Relaxed structures: P-3m1 Sc2C(01-11) on Pnma Ni2Si(100)

6 cells of Sc2C(01-11) on 5 of Ni2Si(100), with [2-1-10] along [02-1]; the film is strained by +2.3% and +0.1% in the plane and −0.6% along its normal. The learned potential PET-MAD placed the film on the substrate, for up to three pairs of terminations. DFT then relaxed up to 6 Å on each side of the interface, with the rest of the substrate held and the rest of the film rigid, and the same atoms of each slab alone.

The strained slab of P-3m1 Sc2C(01-11) alone (30 C and 60 Sc atoms), relaxed in r2SCAN+rVV10:
90
Lattice="-7.396 6.9961 0 -11.094 -6.9961 0 0 0 24" pbc="T T F"
Sc -9.117 -4.248 6.833
Sc -11.582 -1.916 6.832
Sc -3.57 -0.75 6.832
Sc -14.048 0.416 6.833
Sc -6.036 1.582 6.833
Sc -8.501 3.914 6.832
C -11.309 -4.097 7.067
C -13.774 -1.765 7.067
C -5.762 -0.599 7.067
C -16.24 0.567 7.067
C -8.227 1.733 7.067
C -10.693 4.065 7.067
Sc -11.156 -6.403 7.235
Sc -13.621 -4.071 7.235
Sc -5.609 -2.905 7.236
Sc -16.087 -1.739 7.236
Sc -8.074 -0.573 7.236
Sc -10.54 1.759 7.236
Sc -11.273 -4.051 9.279
Sc -13.738 -1.719 9.279
Sc -5.726 -0.553 9.279
Sc -16.204 0.613 9.279
Sc -8.191 1.779 9.279
Sc -10.657 4.111 9.279
C -11.089 -6.325 9.47
C -13.554 -3.994 9.47
C -5.542 -2.827 9.47
C -16.02 -1.661 9.47
C -8.007 -0.495 9.47
C -10.473 1.837 9.47
Sc -7.833 -2.781 9.729
Sc -10.299 -0.449 9.729
Sc -2.286 0.717 9.729
Sc -12.764 1.883 9.729
Sc -4.752 3.049 9.729
Sc -7.217 5.381 9.729
Sc -10.984 -6.208 11.717
Sc -13.45 -3.876 11.717
Sc -5.437 -2.71 11.717
Sc -15.915 -1.544 11.717
Sc -7.903 -0.378 11.717
Sc -10.368 1.954 11.717
C -7.716 -2.651 11.999
C -10.182 -0.319 11.999
C -2.17 0.847 11.999
C -12.647 2.013 11.999
C -4.635 3.179 11.999
C -7.1 5.511 11.999
Sc -9.997 -2.598 12.286
Sc -12.463 -0.266 12.286
Sc -4.45 0.9 12.286
Sc -14.928 2.066 12.286
Sc -6.916 3.232 12.286
Sc -9.381 5.564 12.286
Sc -7.596 -2.522 14.276
Sc -10.062 -0.189 14.276
Sc -2.049 0.977 14.276
Sc -12.527 2.143 14.276
Sc -4.515 3.309 14.276
Sc -6.98 5.641 14.276
C -9.879 -2.466 14.523
C -12.345 -0.134 14.523
C -4.332 1.032 14.523
C -14.81 2.198 14.523
C -6.798 3.364 14.523
C -9.263 5.696 14.523
Sc -9.71 -4.762 14.72
Sc -12.176 -2.43 14.72
Sc -4.163 -1.264 14.72
Sc -14.641 -0.098 14.72
Sc -6.629 1.068 14.72
Sc -9.094 3.4 14.72
Sc -9.838 -2.422 16.754
Sc -12.303 -0.09 16.754
Sc -4.291 1.076 16.754
Sc -14.769 2.242 16.754
Sc -6.756 3.408 16.754
Sc -9.222 5.74 16.754
C -9.664 -4.715 16.942
C -12.13 -2.383 16.942
C -4.117 -1.216 16.942
C -14.595 -0.05 16.942
C -6.583 1.116 16.942
C -9.048 3.448 16.942
Sc -11.848 -4.558 17.192
Sc -14.313 -2.226 17.192
Sc -6.301 -1.06 17.192
Sc -16.779 0.106 17.192
Sc -8.766 1.272 17.192
Sc -11.232 3.604 17.192

The interface (30 C, 100 Ni, 60 Sc and 50 Si atoms), relaxed in r2SCAN+rVV10:
240
Lattice="-7.396 6.9961 0 -11.094 -6.9961 0 0 0 38.4" pbc="T T F"
Ni -12.016 -5.274 7.575
Ni -15.714 1.722 7.575
Ni -12.016 1.722 7.575
Ni -8.318 1.722 7.575
Ni -4.62 1.722 7.575
Ni -13.866 -2.012 7.861
Ni -10.168 -2.012 7.861
Ni -6.47 -2.012 7.861
Ni -10.168 4.984 7.861
Ni -6.47 4.984 7.861
Si -13.866 -4.257 8.412
Si -10.168 -4.257 8.412
Si -13.866 2.739 8.412
Si -10.168 2.739 8.412
Si -6.47 2.739 8.412
Si -15.714 -0.803 8.506
Si -12.017 -0.803 8.506
Si -8.319 -0.803 8.506
Si -4.62 -0.803 8.506
Si -8.319 6.193 8.506
Ni -17.564 0.436 8.625
Ni -13.866 0.436 8.625
Ni -10.168 0.436 8.625
Ni -6.47 0.436 8.625
Ni -2.772 0.436 8.625
Ni -12.016 -3.079 9.116
Ni -8.318 -3.079 9.116
Ni -12.016 3.917 9.116
Ni -8.318 3.917 9.116
Ni -4.62 3.917 9.116
Ni -12.017 -5.495 9.893
Ni -15.715 1.501 9.893
Ni -12.017 1.501 9.893
Ni -8.319 1.501 9.893
Ni -4.621 1.501 9.893
Ni -13.865 -1.485 10.217
Ni -10.167 -1.485 10.217
Ni -6.469 -1.485 10.217
Ni -2.771 -1.485 10.217
Ni -6.469 5.511 10.217
Ni -13.866 -3.956 10.778
Ni -10.168 -3.956 10.778
Ni -6.471 -3.956 10.778
Ni -10.168 3.04 10.778
Ni -6.471 3.04 10.778
Si -10.168 -6.257 11.004
Si -13.866 0.74 11.004
Si -10.168 0.74 11.004
Si -6.47 0.739 11.004
Si -2.772 0.739 11.004
Si -12.017 -2.732 11.384
Si -8.319 -2.732 11.384
Si -4.621 -2.732 11.384
Si -8.319 4.264 11.384
Si -4.621 4.264 11.384
Ni -15.715 -0.454 11.638
Ni -12.017 -0.454 11.638
Ni -8.319 -0.454 11.638
Ni -4.621 -0.454 11.638
Ni -0.923 -0.454 11.638
Ni -12.02 -4.968 12.26
Ni -8.322 -4.968 12.26
Ni -12.02 2.028 12.26
Ni -8.322 2.028 12.26
Ni -4.624 2.028 12.26
Ni -13.867 -2.053 12.647
Ni -10.169 -2.053 12.647
Ni -6.471 -2.053 12.647
Ni -10.169 4.943 12.647
Ni -6.471 4.943 12.647
Ni -17.565 0.418 13.276
Ni -13.867 0.418 13.276
Ni -10.169 0.418 13.276
Ni -6.471 0.418 13.276
Ni -2.773 0.418 13.276
Si -13.867 -4.297 13.463
Si -10.169 -4.297 13.463
Si -13.868 2.699 13.463
Si -10.169 2.7 13.463
Si -6.471 2.699 13.463
Si -15.707 -0.798 13.874
Si -12.017 -0.813 13.89
Si -8.318 -0.817 13.866
Si -4.625 -0.802 13.87
Si -8.329 6.207 13.894
Ni -12.022 -3.104 14.074
Ni -8.324 -3.094 14.089
Ni -12.014 3.91 14.071
Ni -8.333 3.933 14.07
Ni -4.616 3.906 14.07
Ni -12.057 -5.589 14.731
Ni -15.73 1.429 14.738
Ni -12.04 1.431 14.683
Ni -4.558 1.392 14.727
Ni -8.312 1.476 14.664
Ni -13.868 -1.471 15.101
Ni -10.174 -1.527 15.089
Ni -6.443 -1.488 15.098
Ni -2.813 -1.408 15.108
Ni -6.446 5.562 15.067
Ni -13.89 -3.97 15.734
Ni -6.492 -3.965 15.718
Ni -6.468 3.122 15.671
Ni -10.178 -3.985 15.761
Si -10.186 0.802 15.844
Ni -10.155 3.096 15.752
Si -6.452 0.833 15.92
Si -10.169 -6.228 16.035
Si -13.836 0.768 15.969
Si -2.812 0.755 16.243
Si -12.049 -2.779 16.346
Si -4.624 -2.725 16.336
Ni -8.311 -0.402 16.272
Si -8.364 -2.782 16.404
Si -8.32 4.293 16.358
Si -4.619 4.288 16.354
Ni -11.972 -0.488 16.489
Ni -0.914 -0.46 16.463
Ni -15.697 -0.414 16.501
Ni -4.679 -0.438 16.585
Ni -11.993 1.987 17.13
Ni -8.198 2.076 17.149
Ni -12.015 -5.071 17.207
Ni -4.81 2.049 17.198
Ni -8.274 -4.992 17.332
Ni -6.514 -2.131 17.547
Ni -6.454 5.081 17.51
Ni -10.259 -2.071 17.576
Ni -13.879 -1.909 17.553
Ni -10.183 5.186 17.585
Si -13.945 -4.259 18.069
Ni -10.046 0.477 18.072
Ni -13.605 0.411 18.204
Ni -6.534 0.464 18.238
Ni -17.579 0.428 18.339
Si -10.072 2.782 18.284
Si -8.274 -0.895 18.385
Si -10.28 -4.313 18.578
Ni -3.059 0.526 18.745
Ni -11.985 3.847 18.685
Ni -12.196 -3.139 18.799
Si -4.889 -0.959 18.813
Si -15.554 -0.546 18.77
Si -13.893 2.535 18.806
Si -6.419 2.706 18.801
Ni -8.288 3.984 18.758
Ni -4.611 4.041 18.76
Si -8.385 6.174 18.76
Si -11.741 -0.832 18.927
Ni -8.441 -3.049 18.972
Sc -11.632 1.691 20.222
Sc -12.063 -5.77 20.353
Sc -6.149 5.361 20.416
C -8.315 5.205 20.534
Sc -6.472 -2.571 20.627
C -5.706 3.105 20.589
Sc -3.078 -1.492 20.74
Sc -9.103 -0.456 20.738
C -3.15 0.838 20.739
C -13.762 2.015 20.728
Sc -3.363 3.089 20.687
Sc -8.611 -5.038 20.812
C -11.391 -0.511 20.786
C -8.719 -2.697 20.897
Sc -13.693 -0.483 20.91
Sc -5.454 0.825 20.854
Sc -10.992 -2.756 20.992
Sc -8.124 2.918 20.998
Sc -8.167 5.481 22.825
Sc -3.118 0.82 22.912
Sc -13.69 1.987 22.908
Sc -5.657 3.196 22.885
Sc -8.677 -2.683 23.017
Sc -11.259 -0.304 22.955
C -8.537 -4.977 23.226
C -2.991 -1.461 23.172
C -13.502 -0.279 23.202
C -5.41 0.953 23.192
C -7.92 3.247 23.205
C -10.982 -2.574 23.273
Sc -10.8 -4.867 23.465
Sc -13.252 -2.553 23.499
Sc -5.241 -1.329 23.479
Sc -15.768 -0.22 23.466
Sc -7.695 0.947 23.485
Sc -10.209 3.279 23.476
Sc -8.394 -4.785 25.449
Sc -10.859 -2.453 25.449
Sc -2.847 -1.287 25.449
Sc -13.325 -0.121 25.449
Sc -5.312 1.045 25.449
Sc -7.778 3.377 25.449
C -10.673 -4.726 25.731
C -13.139 -2.394 25.731
C -5.126 -1.229 25.731
C -15.604 -0.062 25.731
C -7.591 1.104 25.731
C -10.057 3.436 25.731
Sc -12.954 -4.674 26.018
Sc -15.419 -2.342 26.018
Sc -7.407 -1.176 26.018
Sc -17.885 -0.01 26.018
Sc -9.872 1.156 26.018
Sc -12.338 3.489 26.018
Sc -10.553 -4.597 28.007
Sc -13.018 -2.265 28.007
Sc -5.006 -1.099 28.007
Sc -15.484 0.067 28.007
Sc -7.471 1.233 28.007
Sc -9.937 3.565 28.007
C -12.836 -4.541 28.255
C -15.301 -2.209 28.255
C -7.289 -1.043 28.255
C -17.767 0.123 28.255
C -9.754 1.289 28.255
C -12.22 3.621 28.255
Sc -7.12 -3.339 28.451
Sc -9.585 -1.007 28.451
Sc -1.573 0.159 28.451
Sc -12.051 1.325 28.451
Sc -4.038 2.491 28.451
Sc -6.504 4.823 28.451
Sc -12.795 -4.498 30.486
Sc -15.26 -2.166 30.486
Sc -7.248 -1 30.486
Sc -17.725 0.167 30.486
Sc -9.713 1.333 30.486
Sc -12.178 3.664 30.486
C -7.074 -3.292 30.674
C -9.539 -0.96 30.674
C -1.527 0.206 30.674
C -12.005 1.372 30.674
C -3.992 2.538 30.674
C -6.458 4.87 30.674
Sc -9.258 -3.135 30.923
Sc -11.723 -0.803 30.923
Sc -3.711 0.363 30.923
Sc -14.188 1.529 30.923
Sc -6.176 2.695 30.923
Sc -8.641 5.027 30.923

The interface (30 C, 100 Ni, 60 Sc and 50 Si atoms), relaxed in r2SCAN+rVV10:
240
Lattice="-7.396 6.9961 0 -11.094 -6.9961 0 0 0 38.4" pbc="T T F"
Ni -13.867 -2.154 7.491
Ni -10.169 -2.154 7.491
Ni -6.471 -2.154 7.491
Ni -10.169 4.843 7.491
Ni -6.471 4.843 7.491
Si -13.865 -4.369 8.144
Si -10.167 -4.369 8.144
Ni -17.564 0.346 8.11
Ni -13.866 0.346 8.11
Ni -10.168 0.346 8.11
Ni -6.47 0.346 8.11
Ni -2.772 0.346 8.11
Si -13.865 2.627 8.144
Si -10.167 2.627 8.144
Si -6.469 2.627 8.144
Si -15.714 -0.923 8.195
Si -12.016 -0.923 8.195
Si -8.318 -0.923 8.195
Si -4.62 -0.923 8.195
Si -8.318 6.073 8.195
Ni -12.017 -3.132 8.801
Ni -8.319 -3.132 8.801
Ni -12.017 3.864 8.801
Ni -8.319 3.864 8.801
Ni -4.621 3.864 8.801
Ni -12.017 -5.531 9.268
Ni -15.715 1.465 9.268
Ni -12.017 1.465 9.268
Ni -8.319 1.465 9.268
Ni -4.621 1.465 9.268
Ni -13.865 -1.53 9.792
Ni -10.167 -1.53 9.792
Ni -6.469 -1.53 9.792
Ni -2.771 -1.53 9.792
Ni -6.469 5.466 9.792
Ni -13.867 -3.973 10.434
Ni -10.169 -3.973 10.434
Ni -6.471 -3.973 10.434
Ni -10.169 3.023 10.434
Ni -6.471 3.023 10.434
Si -10.167 -6.264 10.471
Si -13.865 0.732 10.471
Si -10.167 0.732 10.471
Si -6.469 0.732 10.471
Si -2.771 0.732 10.471
Si -12.017 -2.742 11.034
Si -8.319 -2.742 11.034
Si -4.621 -2.742 11.034
Si -8.319 4.254 11.034
Si -4.621 4.254 11.034
Ni -15.715 -0.453 11.12
Ni -12.017 -0.453 11.12
Ni -8.319 -0.453 11.12
Ni -4.621 -0.453 11.12
Ni -0.923 -0.453 11.12
Ni -12.02 -5.024 11.765
Ni -8.322 -5.024 11.765
Ni -12.02 1.973 11.765
Ni -8.322 1.973 11.765
Ni -4.624 1.973 11.765
Ni -13.868 -2.026 12.207
Ni -10.17 -2.026 12.207
Ni -6.472 -2.026 12.207
Ni -10.17 4.97 12.207
Ni -6.472 4.97 12.207
Ni -17.565 0.418 12.786
Ni -13.867 0.418 12.786
Ni -10.169 0.418 12.786
Ni -6.471 0.418 12.786
Ni -2.773 0.418 12.786
Si -13.867 -4.297 12.972
Si -10.169 -4.297 12.972
Si -13.868 2.699 12.972
Si -10.169 2.7 12.972
Si -6.471 2.699 12.972
Si -15.716 -0.798 13.376
Si -12.018 -0.798 13.376
Si -8.32 -0.798 13.376
Si -4.622 -0.798 13.376
Si -8.32 6.198 13.376
Ni -12.018 -3.079 13.562
Ni -8.32 -3.079 13.562
Ni -12.019 3.917 13.562
Ni -8.32 3.917 13.562
Ni -4.622 3.917 13.562
Ni -12.035 -5.553 14.227
Ni -15.701 1.434 14.179
Ni -12.022 1.415 14.205
Ni -8.295 1.394 14.209
Ni -4.646 1.404 14.227
Ni -2.778 -1.41 14.642
Ni -6.471 5.567 14.642
Ni -13.864 -1.441 14.652
Ni -10.138 -1.397 14.681
Ni -6.5 -1.385 14.691
Ni -13.862 -3.925 15.202
Ni -10.183 -3.882 15.191
Ni -6.491 -3.91 15.202
Ni -10.198 3.106 15.173
Ni -6.438 3.07 15.21
Si -10.165 -6.146 15.425
Si -13.864 0.847 15.498
Si -10.152 0.813 15.476
Si -2.78 0.828 15.489
Si -6.481 0.803 15.582
Si -4.657 -2.722 15.838
Si -8.314 4.341 15.786
Si -12.054 -2.74 15.881
Si -8.326 -2.69 15.881
Si -4.595 4.268 15.869
Ni -15.702 -0.421 15.982
Ni -0.92 -0.39 16.022
Ni -12.042 -0.451 16.053
Ni -4.585 -0.473 16.102
Ni -8.323 -0.434 16.293
Ni -8.372 2.192 16.496
Ni -8.387 -4.964 16.578
Ni -11.978 2.013 16.605
Ni -4.58 2.004 16.636
Ni -11.967 -4.912 16.727
Ni -6.468 -2.046 17.141
Ni -10.102 4.914 17.107
Ni -6.519 4.899 17.09
Ni -10.271 -2.111 17.156
Ni -13.854 -2.049 17.162
Ni -17.524 0.377 17.62
Ni -10.3 0.34 17.681
Ni -2.749 0.438 17.697
Ni -13.839 0.54 17.705
Ni -6.276 0.276 17.766
Si -6.478 2.591 17.974
Si -10.137 2.594 18.055
Ni -8.362 -3.119 18.203
Si -15.677 -0.778 18.207
Ni -11.994 3.866 18.164
Ni -4.637 3.858 18.218
Si -8.298 6.008 18.215
Si -12.166 -0.866 18.333
Si -10.196 -4.443 18.394
Si -4.417 -0.88 18.455
Ni -12.042 -3.131 18.624
Ni -8.206 1.193 18.593
Ni -8.314 3.778 18.602
Si -2.792 2.561 18.739
Si -8.917 -1.005 18.836
Si -6.471 -3.963 19.015
Ni -15.616 1.477 18.993
Ni -11.966 -5.889 19.052
Ni -11.944 1.419 19.086
Ni -4.689 1.42 19.12
Sc -6.568 -1.169 20.191
Sc -14.7 -2.145 20.379
Sc -17.184 0.181 20.499
Sc -9.236 1.341 20.626
Sc -11.569 3.62 20.612
C -8.98 -0.994 20.742
C -3.52 2.501 20.662
Sc -12.222 -4.333 20.936
C -6.444 -3.351 20.864
Sc -8.751 -3.285 20.878
Sc -3.149 0.276 20.929
C -0.905 0.388 20.928
Sc -5.864 2.774 20.921
Sc -11.287 -0.907 20.994
C -11.48 1.36 20.968
Sc -8.098 5.028 21.002
C -5.791 5.011 20.99
Sc -13.756 1.32 21.1
Sc -8.85 -0.892 22.947
Sc -3.457 2.656 22.947
Sc -6.416 -3.188 23.021
Sc -0.88 0.344 23.084
Sc -11.352 1.468 23.09
Sc -5.8 5.02 23.121
C -8.668 -3.121 23.282
C -11.125 -0.804 23.316
C -3.2 0.412 23.286
C -5.67 2.708 23.282
C -8.091 5.069 23.318
C -13.666 1.516 23.354
Sc -5.459 0.449 23.539
Sc -8.527 -5.371 23.581
Sc -10.948 -3.042 23.597
Sc -2.973 -1.863 23.557
Sc -13.43 -0.763 23.574
Sc -7.932 2.8 23.581
Sc -8.574 -2.963 25.543
Sc -11.04 -0.631 25.543
Sc -3.027 0.535 25.543
Sc -13.505 1.701 25.543
Sc -5.493 2.867 25.543
Sc -7.958 5.199 25.543
C -8.388 -5.236 25.825
C -10.854 -2.904 25.825
C -2.841 -1.738 25.825
C -13.319 -0.572 25.825
C -5.307 0.594 25.825
C -7.772 2.926 25.825
Sc -10.669 -5.183 26.112
Sc -13.134 -2.851 26.112
Sc -5.122 -1.685 26.112
Sc -15.6 -0.519 26.112
Sc -7.588 0.647 26.112
Sc -10.053 2.979 26.112
Sc -8.268 -5.106 28.102
Sc -10.733 -2.774 28.102
Sc -2.721 -1.608 28.102
Sc -13.199 -0.442 28.102
Sc -5.186 0.724 28.102
Sc -7.652 3.056 28.102
C -10.551 -5.051 28.349
C -13.016 -2.719 28.349
C -5.004 -1.552 28.349
C -15.482 -0.386 28.349
C -7.469 0.78 28.349
C -9.935 3.112 28.349
Sc -12.847 -5.015 28.546
Sc -15.313 -2.683 28.546
Sc -7.301 -1.517 28.546
Sc -17.778 -0.351 28.546
Sc -9.766 0.816 28.546
Sc -12.231 3.147 28.546
Sc -10.51 -5.007 30.58
Sc -12.975 -2.675 30.58
Sc -4.963 -1.509 30.58
Sc -15.44 -0.343 30.58
Sc -7.428 0.823 30.58
Sc -9.893 3.155 30.58
C -12.801 -4.967 30.768
C -15.267 -2.635 30.768
C -7.254 -1.469 30.768
C -17.732 -0.303 30.768
C -9.72 0.863 30.768
C -12.185 3.195 30.768
Sc -6.973 -3.644 31.018
Sc -9.438 -1.312 31.018
Sc -1.426 -0.146 31.018
Sc -11.903 1.02 31.018
Sc -3.891 2.186 31.018
Sc -6.357 4.518 31.018
